Relaxed point defects in Sr6P3N (R-3)

Each is one defect in a periodic cell, named by the atoms that it adds and removes. Nearby atoms may have rearranged, and its site needn't be the most stable one. Unless it was free, the lattice is the bulk crystal's, which may come from another functional.

One interstitial P atom (N6P19Sr36, charge +1), relaxed in r2SCAN+rVV10:
61
Lattice="6.2796 -10.8766 0 -6.2796 -10.8766 0 0 0 -13.7143" pbc="T T T"
N -6.261 -10.9 -13.692
Sr 2.28 -14.867 -12.856
Sr -1.438 -16.391 -12.822
Sr -0.905 -12.397 -12.805
Sr 4.096 -10.549 -12.33
Sr -4.915 -9.191 -12.251
Sr 0.759 -2.015 -12.172
P 2.02 -4.873 -11.881
P 1.071 -10.28 -11.769
P -3.052 -6.701 -11.693
N -0.046 -14.549 -11.449
P 4.196 -13.297 -11.188
P -1.123 -18.845 -11.078
P -3.174 -11.425 -11.077
Sr 2.09 -7.648 -10.77
Sr -1.36 -8.983 -10.65
Sr -0.671 -5.102 -10.49
Sr 0.845 -16.644 -10.083
Sr -2.388 -14.246 -10.108
Sr 1.378 -12.755 -10.083
N 0.029 -7.36 -9.158
Sr 4.735 -12.389 -8.342
Sr -0.873 -19.469 -8.151
Sr -4.131 -11.19 -8.247
P 0.9 -3.213 -8.162
Sr -2.152 -6.949 -7.86
Sr 0.774 -9.392 -7.725
Sr 1.469 -5.967 -7.687
P 1.131 -17.34 -7.131
P -3.374 -14.098 -7.127
P 1.921 -12.125 -7.123
P -0.783 -4.104 -6.864
N -0.079 -21.569 -6.813
P -2.056 -9.682 -6.591
P 3.128 -7.915 -6.389
Sr -0.903 -12.51 -6.076
Sr -1.408 -16.265 -5.9
Sr 2.127 -14.797 -5.941
Sr -4.868 -8.974 -5.484
Sr 3.975 -10.584 -5.403
Sr 0.784 -1.89 -5.413
N -0.09 -14.479 -4.634
Sr -1.462 -9.084 -3.672
Sr -0.77 -5.111 -3.748
Sr 2.296 -7.671 -3.568
Sr 0.788 -16.555 -3.136
Sr -2.156 -14.172 -3.062
Sr 1.332 -12.782 -3.132
P 1.082 -2.943 -2.652
P -4.271 -8.451 -2.58
P 3.165 -10.406 -2.482
N -0.028 -7.228 -2.352
P 3.127 -15.039 -2.128
P -1.98 -16.953 -2.015
P -1.124 -11.559 -1.979
Sr -0.761 -19.764 -1.444
Sr 4.92 -12.626 -1.396
Sr -4.151 -11.224 -1.428
Sr 1.433 -5.419 -0.986
Sr 0.796 -9.431 -0.902
Sr -2.274 -6.891 -0.93

One interstitial P atom (N6P19Sr36, charge +3), loosely relaxed in r2SCAN+rVV10:
61
Lattice="6.2796 -10.8766 0 -6.2796 -10.8766 0 0 0 -13.7143" pbc="T T T"
N 6.204 -10.78 -13.313
Sr 2.224 -14.902 -12.866
Sr -1.437 -16.351 -12.767
Sr -0.881 -12.416 -12.842
Sr 3.412 -10.838 -12.787
Sr -4.254 -8.917 -12.799
Sr 0.816 -2.207 -12.065
P -0.202 -21.284 -11.706
P 0.87 -10.211 -11.674
P -2.975 -6.623 -11.718
P 2.063 -4.936 -11.65
P -0.915 -19.238 -11.472
N -0.015 -14.614 -11.401
P 4.156 -13.306 -11.253
P -3.189 -11.336 -11.267
Sr 2.079 -7.707 -10.505
Sr -1.437 -8.93 -10.37
Sr -0.765 -5.189 -10.423
Sr 0.955 -16.681 -10.061
Sr -2.265 -14.137 -10.056
Sr 1.369 -12.708 -9.999
N 0.048 -7.273 -9.097
Sr 4.8 -12.608 -8.299
Sr -4.018 -11.165 -8.279
Sr -0.818 -19.662 -8.218
Sr 1.436 -5.551 -7.668
Sr 0.782 -9.274 -7.551
Sr -2.112 -6.906 -7.594
P 1.124 -17.489 -7.201
P -3.088 -13.943 -7.212
P 2.018 -12.046 -7.115
N -0.007 -21.711 -6.851
P -1.075 -4.241 -6.661
P -2.056 -9.684 -6.513
P 3.175 -7.799 -6.505
Sr -1.325 -16.172 -6.076
Sr 2.164 -14.827 -6.016
Sr -0.797 -12.474 -6.012
Sr 0.879 -2.122 -5.549
Sr 4.024 -10.573 -5.392
Sr -4.883 -9.062 -5.418
N 0.004 -14.526 -4.564
Sr -0.765 -5.073 -3.771
Sr -1.5 -9.049 -3.637
Sr 2.336 -7.631 -3.598
Sr -2.131 -14.205 -3.179
Sr 1.356 -12.776 -3.174
Sr 0.787 -16.54 -3.136
P 1.108 -2.923 -2.599
P 3.194 -10.395 -2.316
P -4.283 -8.494 -2.328
N 0.016 -7.212 -2.301
P 3.133 -14.98 -2.098
P -1.127 -11.568 -2.01
P -1.987 -16.914 -1.922
Sr 4.944 -12.728 -1.431
Sr -4.043 -11.345 -1.435
Sr -0.845 -19.62 -1.264
Sr -2.151 -6.692 -0.979
Sr 0.651 -9.332 -0.908
Sr 1.48 -5.412 -0.903

One interstitial P atom (N6P19Sr36, charge -1), relaxed in r2SCAN+rVV10:
61
Lattice="6.2796 -10.8766 0 -6.2796 -10.8766 0 0 0 -13.7143" pbc="T T T"
N -6.251 -10.888 -13.679
Sr -1.377 -16.348 -12.905
Sr 2.323 -14.839 -12.755
Sr -0.755 -12.306 -12.835
Sr 4.169 -10.526 -12.256
Sr -4.864 -9.113 -12.335
P 2.078 -4.863 -12.039
Sr 0.832 -1.979 -11.991
P 1.171 -10.142 -11.73
P -3.05 -6.651 -11.647
N 0.02 -14.492 -11.491
P -3.041 -11.265 -11.273
P -1.064 -18.791 -11.129
P 4.242 -13.267 -11.106
Sr -1.29 -8.865 -10.655
Sr 2.186 -7.496 -10.605
Sr -0.595 -5.102 -10.512
Sr -2.338 -14.167 -10.231
Sr 0.817 -16.63 -10.056
Sr 1.423 -12.656 -10.072
N 0.026 -7.23 -9.138
P 1.37 -2.983 -8.694
Sr -4.051 -11.092 -8.365
Sr -0.924 -19.621 -8.207
Sr 4.87 -12.793 -8.21
Sr -2.247 -6.942 -7.775
Sr 0.759 -9.298 -7.744
Sr 1.187 -5.667 -7.473
P -3.146 -14.03 -7.317
P 1.014 -17.5 -7.151
P 1.941 -12.083 -7.166
N 6.212 -10.791 -6.803
P -2.03 -9.684 -6.558
P 3.059 -7.837 -6.51
P -1.327 -4.425 -6.416
Sr 2.028 -14.856 -6.098
Sr -0.862 -12.475 -6.085
Sr -1.448 -16.266 -5.997
Sr 0.779 -2.175 -5.647
Sr 3.976 -10.594 -5.484
Sr -4.879 -9.113 -5.453
N -0.105 -14.507 -4.634
Sr -1.463 -9.064 -3.654
Sr 2.28 -7.673 -3.648
Sr -0.936 -5.077 -3.623
Sr 0.808 -16.555 -3.185
Sr 1.368 -12.815 -3.192
Sr -2.13 -14.156 -3.092
P 1.097 -2.9 -2.753
P 3.191 -10.411 -2.558
P -4.256 -8.459 -2.515
N -0.016 -7.28 -2.308
P -1.974 -16.977 -2.09
P -1.061 -11.55 -2.001
P 3.05 -15.019 -1.93
Sr -0.769 -19.778 -1.456
Sr 4.965 -12.614 -1.372
Sr -4.102 -11.266 -1.368
Sr 1.457 -5.392 -1.09
Sr 0.872 -9.385 -0.911
Sr -2.263 -6.892 -0.863

One interstitial P atom (N6P19Sr36, charge -3), relaxed in r2SCAN+rVV10:
61
Lattice="6.2796 -10.8766 0 -6.2796 -10.8766 0 0 0 -13.7143" pbc="T T T"
N 6.273 -10.878 -13.711
Sr -1.54 -16.141 -12.921
Sr 2.187 -15.012 -12.919
Sr -0.645 -12.354 -12.924
Sr 4.252 -10.557 -11.981
Sr -4.996 -9.286 -11.982
Sr 0.72 -1.913 -11.982
P 1.186 -10.138 -11.781
P -3.097 -6.843 -11.788
P 1.898 -4.772 -11.791
N -0.001 -14.5 -11.54
P -1.195 -18.472 -11.267
P 4.024 -13.543 -11.252
P -2.86 -11.491 -11.294
Sr 2.14 -7.517 -10.67
Sr -0.848 -5.256 -10.656
Sr -1.317 -8.993 -10.647
Sr 0.877 -16.61 -10.147
Sr -2.272 -14.203 -10.15
Sr 1.383 -12.685 -10.134
P 6.274 -10.875 -9.914
N -0.001 -7.252 -9.179
Sr -0.854 -19.556 -8.34
Sr 4.818 -12.704 -8.321
Sr -3.977 -11.242 -8.325
Sr 0.814 -9.273 -7.757
Sr -2.151 -6.945 -7.75
Sr 1.347 -5.541 -7.76
P 1.116 -17.412 -7.218
P -3.071 -14.014 -7.218
P 1.97 -12.085 -7.201
P -1.961 -9.668 -6.577
P 3.068 -7.744 -6.563
P -1.106 -4.356 -6.567
N -6.267 -10.89 -6.394
Sr -1.361 -16.214 -6.077
Sr 2.162 -14.84 -6.079
Sr -0.794 -12.467 -6.077
Sr 4.033 -10.53 -5.484
Sr -4.856 -9.092 -5.491
Sr 0.838 -2.136 -5.482
N 0.002 -14.507 -4.635
Sr -1.461 -9.072 -3.687
Sr 2.303 -7.613 -3.681
Sr -0.835 -5.075 -3.681
Sr 0.775 -16.555 -3.222
Sr -2.159 -14.146 -3.22
Sr 1.396 -12.804 -3.233
P 3.19 -10.353 -2.592
P -4.279 -8.465 -2.598
P 1.1 -2.935 -2.588
N -0.002 -7.253 -2.322
P -2.016 -16.903 -2.072
P 3.089 -15.047 -2.074
P -1.066 -11.561 -2.08
Sr -0.776 -19.719 -1.309
Sr 4.911 -12.568 -1.319
Sr -4.12 -11.219 -1.294
Sr 0.893 -9.397 -0.953
Sr -2.304 -6.958 -0.952
Sr 1.405 -5.402 -0.953

One interstitial P atom (N6P19Sr36, charge +2, atomic moments summing to 0.5 μB), loosely relaxed in r2SCAN+rVV10:
61
Lattice="6.2796 -10.8766 0 -6.2796 -10.8766 0 0 0 -13.7143" pbc="T T T"
N 6.137 -10.655 -13.041
Sr 2.223 -14.962 -12.858
Sr -1.484 -16.239 -12.83
Sr -0.811 -12.4 -12.846
Sr 3.507 -10.87 -12.686
Sr -4.329 -9.02 -12.654
Sr 0.756 -2.017 -11.944
P 0.929 -10.19 -11.683
P -2.96 -6.68 -11.711
P 2.009 -4.839 -11.705
P -1.026 -18.914 -11.489
P -0.352 -20.988 -11.43
N -0.009 -14.58 -11.432
P 4.115 -13.405 -11.223
P -3.065 -11.41 -11.217
Sr 2.1 -7.637 -10.595
Sr -0.762 -5.189 -10.473
Sr -1.387 -8.95 -10.409
Sr 0.923 -16.705 -10.117
Sr -2.268 -14.151 -10.066
Sr 1.35 -12.726 -10.011
N 0.067 -7.27 -9.113
Sr -0.828 -19.708 -8.304
Sr 4.789 -12.619 -8.32
Sr -4.001 -11.164 -8.301
Sr -2.113 -6.913 -7.658
Sr 1.424 -5.581 -7.675
Sr 0.814 -9.277 -7.608
P 1.117 -17.526 -7.246
P -3.08 -13.967 -7.195
P 2.019 -12.064 -7.11
N -0.001 -21.726 -6.856
P -1.082 -4.261 -6.656
P -2.034 -9.677 -6.533
P 3.193 -7.827 -6.513
Sr -1.316 -16.214 -6.097
Sr 2.156 -14.867 -6.055
Sr -0.789 -12.471 -6.017
Sr 0.863 -2.13 -5.572
Sr 4.053 -10.586 -5.402
Sr -4.885 -9.079 -5.436
N 0.022 -14.552 -4.583
Sr -0.778 -5.098 -3.773
Sr -1.494 -9.053 -3.652
Sr 2.347 -7.666 -3.606
Sr -2.137 -14.215 -3.235
Sr 1.393 -12.81 -3.203
Sr 0.782 -16.569 -3.146
P 1.092 -2.895 -2.626
P 3.245 -10.423 -2.31
P -4.309 -8.539 -2.332
N 0.012 -7.235 -2.315
P 3.135 -15.033 -2.088
P -1.087 -11.588 -2.055
P -2.009 -16.912 -1.974
Sr 4.923 -12.778 -1.401
Sr -3.973 -11.36 -1.437
Sr -0.851 -19.602 -1.153
Sr -2.181 -6.778 -0.957
Sr 0.708 -9.362 -0.914
Sr 1.452 -5.382 -0.925

One interstitial P atom (N6P19Sr36, charge -2, atomic moments summing to 0.4 μB), relaxed in r2SCAN+rVV10:
61
Lattice="6.2796 -10.8766 0 -6.2796 -10.8766 0 0 0 -13.7143" pbc="T T T"
Sr -1.536 -16.179 -12.905
Sr 2.175 -14.938 -12.91
Sr -0.827 -12.314 -12.808
Sr -4.999 -9.167 -12.191
Sr 0.685 -2.015 -12.194
Sr 4.308 -10.562 -11.995
P -3.112 -6.777 -11.79
P 1.917 -4.805 -11.786
P 1.138 -10.169 -11.742
N -0.068 -14.469 -11.499
P -1.184 -18.531 -11.241
P 4.071 -13.498 -11.246
P -3.111 -11.415 -11.151
Sr -1.367 -8.947 -10.613
Sr 2.147 -7.55 -10.637
Sr -0.845 -5.243 -10.628
Sr 0.854 -16.597 -10.123
Sr -2.338 -14.193 -10.094
Sr 1.424 -12.699 -10.124
P -5.887 -10.948 -10.083
N -0.015 -7.255 -9.175
Sr -0.717 -19.654 -8.375
Sr 4.97 -12.68 -8.37
Sr -3.915 -11.237 -8.099
Sr 0.827 -9.287 -7.761
Sr -2.118 -6.939 -7.689
Sr 1.367 -5.564 -7.739
P 2.039 -12.093 -7.251
P 1.144 -17.426 -7.208
P -3.067 -14.03 -7.138
P 3.138 -7.779 -6.639
P -1.077 -4.324 -6.576
N -6.227 -10.882 -6.505
P -1.909 -9.655 -6.488
Sr -1.338 -16.244 -6.058
Sr 2.197 -14.824 -6.066
Sr -0.73 -12.488 -6.084
Sr 4.031 -10.541 -5.533
Sr -4.85 -9.056 -5.452
Sr 0.82 -2.154 -5.453
N 0.017 -14.491 -4.625
Sr 2.271 -7.609 -3.742
Sr -0.86 -5.096 -3.679
Sr -1.459 -9.1 -3.614
Sr 0.766 -16.534 -3.195
Sr -2.184 -14.142 -3.241
Sr 1.345 -12.814 -3.169
P 3.124 -10.347 -2.672
P -4.3 -8.437 -2.566
P 1.065 -2.949 -2.568
N -0.012 -7.262 -2.321
P -2.041 -16.905 -2.092
P 3.079 -15.039 -2.061
P -1.115 -11.585 -1.972
Sr -0.851 -19.724 -1.407
Sr 4.847 -12.546 -1.407
Sr -4.196 -11.207 -1.395
Sr 1.407 -5.44 -0.963
Sr 0.889 -9.412 -0.927
Sr -2.303 -6.917 -0.941
N 6.203 -10.867 -0.08

N in place of one Sr atom (N7P18Sr35, charge +1), loosely relaxed in r2SCAN+rVV10:
60
Lattice="6.2796 -10.8766 0 -6.2796 -10.8766 0 0 0 -13.7143" pbc="T T T"
Sr 2.222 -14.825 -12.851
Sr -0.849 -12.345 -12.857
Sr -1.459 -16.397 -12.767
Sr -4.948 -8.77 -12.576
Sr 3.855 -10.279 -12.532
Sr 0.863 -2.206 -12.356
P 0.994 -10.154 -11.724
P -3.127 -6.591 -11.692
P 1.995 -4.846 -11.68
N -0.004 -14.442 -11.398
P 4.319 -13.098 -11.423
P -3.339 -11.239 -11.442
P -1.105 -18.863 -11.051
Sr -1.437 -8.877 -10.586
Sr 2.102 -7.586 -10.532
Sr -0.81 -5.141 -10.498
Sr -2.311 -14.049 -10.128
Sr 1.48 -12.637 -10.101
Sr 0.787 -16.63 -9.986
N -0.028 -7.227 -9.142
Sr 4.832 -12.605 -8.294
Sr -4.068 -11.119 -8.328
Sr -0.897 -19.591 -8.141
Sr 0.761 -9.275 -7.659
Sr -2.173 -6.901 -7.67
Sr 1.379 -5.549 -7.676
P -3.116 -13.922 -7.259
P 2.017 -12.082 -7.16
P 1.086 -17.481 -7.092
N 6.262 -10.872 -6.829
P -2.057 -9.689 -6.574
P -1.098 -4.243 -6.629
P 3.061 -7.787 -6.428
Sr -1.395 -16.166 -6.039
Sr 2.152 -14.875 -5.956
Sr -0.801 -12.474 -6.029
Sr 0.869 -2.119 -5.528
Sr 3.996 -10.582 -5.386
Sr -4.858 -9.083 -5.388
N -0.03 -14.525 -4.572
Sr -1.386 -9.006 -3.698
Sr -0.748 -5.106 -3.723
Sr 2.504 -7.677 -3.473
Sr -2.139 -14.154 -3.152
Sr 1.365 -12.874 -3.197
Sr 0.674 -16.695 -3.072
P 1.079 -2.819 -2.512
P -4.208 -8.483 -2.406
P 3.244 -10.461 -2.318
N 0.045 -7.235 -2.311
P 3.072 -15.138 -2.113
P -1.007 -11.538 -2.087
P -2.058 -16.78 -1.893
Sr 4.74 -12.809 -1.478
Sr -3.839 -11.187 -1.5
Sr 0.783 -9.387 -0.922
Sr -2.188 -6.844 -0.91
Sr 1.454 -5.402 -0.913
N -0.371 -20.934 -0.691
N 0.074 -0.175 -0.25

N in place of one Sr atom (N7P18Sr35, charge +3), loosely relaxed in r2SCAN+rVV10:
60
Lattice="6.2796 -10.8766 0 -6.2796 -10.8766 0 0 0 -13.7143" pbc="T T T"
N 6.086 -10.703 -13.601
Sr 2.233 -14.828 -12.88
Sr -0.922 -12.388 -12.847
Sr -1.455 -16.375 -12.629
Sr 0.716 -2.103 -12.411
Sr 4.121 -10.588 -11.996
Sr -5.109 -9.235 -12.023
P -3.269 -6.798 -11.851
P 1.044 -10.26 -11.776
P 1.977 -4.857 -11.574
N -0.052 -14.558 -11.414
P -3.283 -11.448 -11.199
P 4.238 -13.413 -11.118
Sr -0.924 -5.325 -10.763
Sr -1.509 -9.028 -10.673
Sr 2.008 -7.666 -10.69
P -1.152 -18.816 -10.269
Sr 1.433 -12.729 -10.07
Sr 0.946 -16.514 -10.022
Sr -2.278 -14.107 -10.041
N 0.029 -7.335 -9.167
Sr 4.878 -12.786 -8.196
Sr -4.116 -11.36 -8.233
P -1.37 -18.994 -8.139
Sr 1.296 -5.352 -8.076
Sr 0.661 -9.441 -7.886
Sr -2.086 -6.986 -7.696
P 2.017 -12.067 -7.161
N -0.301 -18.268 -7.123
P 1.171 -17.335 -7.137
P -3.069 -14.126 -7.122
P -2.061 -9.763 -6.706
N 0.102 -0.384 -6.666
P -1.061 -4.444 -6.515
Sr -0.807 -12.497 -6.004
Sr -1.297 -16.142 -5.899
Sr 2.226 -14.769 -5.843
Sr 4.168 -10.458 -5.795
Sr -5.009 -9.137 -5.71
Sr 0.899 -2.279 -5.329
N -0.022 -14.521 -4.544
Sr -1.531 -9.086 -3.783
Sr 2.158 -7.455 -3.574
Sr -0.86 -5.045 -3.56
Sr 1.321 -12.728 -3.171
Sr 0.754 -16.509 -3.025
Sr -2.193 -14.154 -2.996
P 3.11 -10.23 -2.953
P -4.35 -8.456 -2.819
N 0.007 -7.233 -2.305
P 1.076 -2.909 -2.321
P 3.066 -14.954 -2.02
P -1.154 -11.505 -2.011
P -2.059 -16.95 -1.827
Sr -0.827 -19.774 -1.643
Sr 4.805 -12.435 -1.501
Sr -4.155 -11.087 -1.383
Sr 0.839 -9.43 -0.99
Sr -2.391 -6.993 -1.021
Sr 1.369 -5.448 -0.779

N in place of one Sr atom (N7P18Sr35, charge -1, atomic moments summing to 1.1 μB), loosely relaxed in r2SCAN+rVV10:
60
Lattice="6.2796 -10.8766 0 -6.2796 -10.8766 0 0 0 -13.7143" pbc="T T T"
Sr -1.447 -16.213 -12.918
Sr -0.784 -12.339 -12.838
Sr 2.275 -14.876 -12.721
Sr 4.09 -10.59 -12.359
Sr -4.939 -9.241 -12.297
Sr 0.765 -2.033 -12.303
P 1.103 -10.19 -11.716
P -3.152 -6.763 -11.744
P 1.989 -4.832 -11.749
P -1.169 -18.784 -11.594
N -0.015 -14.487 -11.454
P -3.117 -11.426 -11.261
P 4.266 -13.302 -11.082
Sr -0.79 -5.234 -10.673
Sr -1.346 -8.898 -10.633
Sr 2.285 -7.599 -10.539
Sr -2.256 -14.205 -10.147
Sr 0.669 -16.942 -10.049
Sr 1.399 -12.716 -10.04
N -0.021 -7.188 -9.218
Sr -3.634 -11.267 -8.382
Sr 4.77 -12.572 -8.245
Sr 1.334 -5.443 -7.808
Sr 0.736 -9.167 -7.738
Sr -2.149 -6.799 -7.742
P -2.986 -13.973 -7.23
P 1.96 -11.964 -7.187
P 1.194 -17.21 -7.137
N -5.694 -11.127 -7.082
P -2.022 -9.584 -6.584
P -1.082 -4.181 -6.563
P 2.873 -7.57 -6.462
N 5.842 -10.875 -6.358
Sr -1.364 -16.23 -6.045
Sr 2.171 -14.686 -5.994
Sr -0.76 -12.419 -5.976
Sr -4.922 -8.874 -5.703
Sr 0.972 -2.27 -5.474
Sr 3.651 -10.247 -5.444
N 0.02 -14.392 -4.533
Sr -1.479 -9.024 -3.694
Sr -0.907 -5.07 -3.658
Sr 2.218 -7.451 -3.603
Sr 0.79 -16.476 -3.204
Sr -2.128 -14.12 -3.158
Sr 1.344 -12.763 -3.047
P -4.339 -8.429 -2.73
P 1.115 -2.976 -2.609
P 3.111 -10.265 -2.505
N -0.081 -7.188 -2.272
P -1.998 -16.848 -2.063
P -1.135 -11.484 -1.997
P 3.084 -14.986 -1.932
Sr 4.933 -12.513 -1.564
Sr -4.167 -11.183 -1.529
Sr -0.822 -19.616 -1.349
Sr -2.379 -6.909 -0.951
Sr 0.783 -9.324 -0.89
Sr 1.411 -5.418 -0.911
N 0.01 -0.057 -0.07

N in place of one Sr atom (N7P18Sr35, charge -3), loosely relaxed in r2SCAN+rVV10:
60
Lattice="6.2796 -10.8766 0 -6.2796 -10.8766 0 0 0 -13.7143" pbc="T T T"
Sr -1.435 -16.142 -12.915
Sr -0.84 -12.304 -12.788
Sr 2.262 -14.891 -12.687
Sr 0.78 -2.095 -12.398
Sr 4.145 -10.601 -12.288
Sr -4.949 -9.26 -12.294
P -1.181 -18.741 -11.669
P 1.104 -10.181 -11.742
P -3.151 -6.799 -11.679
P 2.013 -4.858 -11.7
N -0.031 -14.417 -11.46
P 4.305 -13.339 -11.086
P -3.205 -11.435 -11.144
Sr -0.778 -5.27 -10.636
Sr -1.371 -8.981 -10.487
Sr 2.292 -7.619 -10.466
Sr -2.283 -14.127 -10.073
Sr 0.64 -17.035 -9.978
Sr 1.479 -12.701 -10.03
N -0.008 -7.218 -9.187
Sr 4.94 -12.532 -8.171
Sr -4.158 -11.224 -8.208
Sr 1.331 -5.446 -7.758
Sr -2.176 -6.826 -7.7
Sr 0.769 -9.155 -7.635
N -0.164 -21.247 -7.409
P -3.048 -13.967 -7.191
P 2.015 -11.926 -7.189
P 1.208 -17.164 -7.079
P -2.049 -9.619 -6.647
P 2.96 -7.55 -6.523
P -1.081 -4.313 -6.461
N 0.212 -0.489 -6.469
Sr -1.354 -16.185 -6.073
Sr -0.785 -12.406 -6.102
Sr 2.22 -14.637 -6.018
Sr 4.154 -10.239 -5.785
Sr -5.041 -9.005 -5.783
Sr 0.931 -2.345 -5.306
N 0.009 -14.348 -4.573
Sr -1.54 -9.025 -3.73
Sr 2.262 -7.511 -3.695
Sr -0.904 -5.087 -3.565
Sr 0.809 -16.466 -3.282
Sr -2.125 -14.098 -3.177
Sr 1.344 -12.703 -3.152
P 3.155 -10.242 -2.683
P -4.33 -8.382 -2.696
P 1.12 -3.037 -2.38
N -0.077 -7.232 -2.255
P -1.978 -16.841 -2.096
P -1.148 -11.474 -1.982
P 3.035 -14.964 -1.908
Sr 4.893 -12.478 -1.592
Sr -4.209 -11.158 -1.596
Sr -0.836 -19.605 -1.36
Sr 0.832 -9.373 -0.956
Sr -2.374 -6.922 -0.91
Sr 1.475 -5.538 -0.874
N -0.007 -0.04 -0.081

N in place of one Sr atom (N7P18Sr35, charge +2, atomic moments summing to 0.2 μB), loosely relaxed in r2SCAN+rVV10:
60
Lattice="6.2796 -10.8766 0 -6.2796 -10.8766 0 0 0 -13.7143" pbc="T T T"
N 6.116 -10.713 -13.614
Sr 2.255 -14.831 -12.851
Sr -0.907 -12.389 -12.859
Sr -1.447 -16.372 -12.649
Sr 0.724 -2.104 -12.41
Sr 4.135 -10.565 -12.022
Sr -5.066 -9.231 -12.046
P 1.065 -10.241 -11.825
P -3.217 -6.792 -11.793
P 1.988 -4.88 -11.628
N -0.046 -14.548 -11.414
P -3.266 -11.454 -11.201
P 4.242 -13.382 -11.11
Sr -0.871 -5.293 -10.671
Sr -1.456 -9.05 -10.605
Sr 2.021 -7.668 -10.646
P -1.121 -18.811 -10.322
Sr -2.316 -14.132 -10.053
Sr 1.415 -12.673 -10.068
Sr 0.949 -16.508 -10.024
N 0.027 -7.332 -9.147
P -1.316 -19.084 -8.186
Sr 4.862 -12.755 -8.189
Sr -4.14 -11.355 -8.237
Sr 1.3 -5.493 -7.821
Sr 0.719 -9.286 -7.651
Sr -2.12 -6.977 -7.722
N -0.286 -18.317 -7.158
P 1.991 -12.032 -7.161
P 1.153 -17.328 -7.145
P -3.097 -14.104 -7.147
P -2.085 -9.749 -6.708
N 0.082 -0.355 -6.665
P -1.137 -4.416 -6.533
Sr -1.344 -16.197 -5.951
Sr -0.839 -12.498 -6.022
Sr 2.165 -14.758 -5.899
Sr 4.137 -10.364 -5.822
Sr -5.006 -9.128 -5.708
Sr 0.855 -2.266 -5.347
N -0.054 -14.528 -4.562
Sr -1.522 -9.075 -3.781
Sr 2.169 -7.482 -3.611
Sr -0.875 -5.072 -3.586
Sr 1.319 -12.74 -3.194
Sr 0.749 -16.507 -3.057
Sr -2.191 -14.174 -3.023
P 3.131 -10.262 -2.938
P -4.339 -8.45 -2.802
P 1.066 -2.921 -2.352
N -0.017 -7.247 -2.307
P 3.06 -14.968 -2.003
P -1.156 -11.516 -2.03
P -2.043 -16.961 -1.834
Sr -0.82 -19.781 -1.644
Sr 4.801 -12.451 -1.502
Sr -4.155 -11.106 -1.403
Sr 0.849 -9.436 -1.016
Sr -2.382 -6.986 -0.988
Sr 1.373 -5.471 -0.812

N in place of one Sr atom (N7P18Sr35, charge -2, atomic moments summing to 0.6 μB), loosely relaxed in r2SCAN+rVV10:
60
Lattice="6.2796 -10.8766 0 -6.2796 -10.8766 0 0 0 -13.7143" pbc="T T T"
Sr -1.448 -16.191 -12.929
Sr -0.772 -12.343 -12.838
Sr 2.284 -14.867 -12.712
Sr 4.078 -10.58 -12.385
Sr -4.943 -9.243 -12.288
Sr 0.76 -2.021 -12.292
P 1.986 -4.824 -11.751
P 1.096 -10.186 -11.713
P -3.138 -6.762 -11.736
P -1.179 -18.766 -11.613
N -0.013 -14.487 -11.451
P -3.11 -11.428 -11.276
P 4.271 -13.283 -11.075
Sr -1.348 -8.913 -10.595
Sr -0.794 -5.216 -10.625
Sr 2.261 -7.589 -10.533
Sr 0.671 -16.94 -10.052
Sr -2.256 -14.191 -10.133
Sr 1.438 -12.7 -10.021
N -0.015 -7.192 -9.214
Sr -3.702 -11.295 -8.372
Sr 4.859 -12.466 -8.183
Sr 1.336 -5.444 -7.773
Sr 0.759 -9.172 -7.716
Sr -2.158 -6.826 -7.701
P 1.191 -17.228 -7.152
P -2.974 -13.999 -7.214
P 1.961 -11.95 -7.177
N -5.687 -11.102 -7.116
P -2.002 -9.607 -6.601
P -1.09 -4.215 -6.564
P 2.871 -7.566 -6.436
N 5.815 -10.894 -6.328
Sr -1.354 -16.253 -6.055
Sr 2.175 -14.685 -6.056
Sr -0.754 -12.424 -6.006
Sr -5.017 -9.001 -5.767
Sr 0.917 -2.197 -5.507
Sr 3.724 -10.258 -5.423
N 0.046 -14.401 -4.544
Sr -1.517 -9.029 -3.72
Sr -0.897 -5.058 -3.662
Sr 2.224 -7.475 -3.591
Sr 0.804 -16.488 -3.237
Sr -2.134 -14.122 -3.217
Sr 1.347 -12.763 -3.075
P -4.337 -8.435 -2.719
P 1.115 -2.97 -2.616
P 3.1 -10.265 -2.455
N -0.079 -7.19 -2.267
P -1.993 -16.833 -2.076
P -1.136 -11.496 -2.014
P 3.081 -14.985 -1.926
Sr 4.935 -12.51 -1.561
Sr -4.159 -11.189 -1.522
Sr -0.818 -19.604 -1.353
Sr -2.376 -6.906 -0.954
Sr 0.752 -9.328 -0.886
Sr 1.411 -5.413 -0.918
N 0.014 -0.048 -0.07
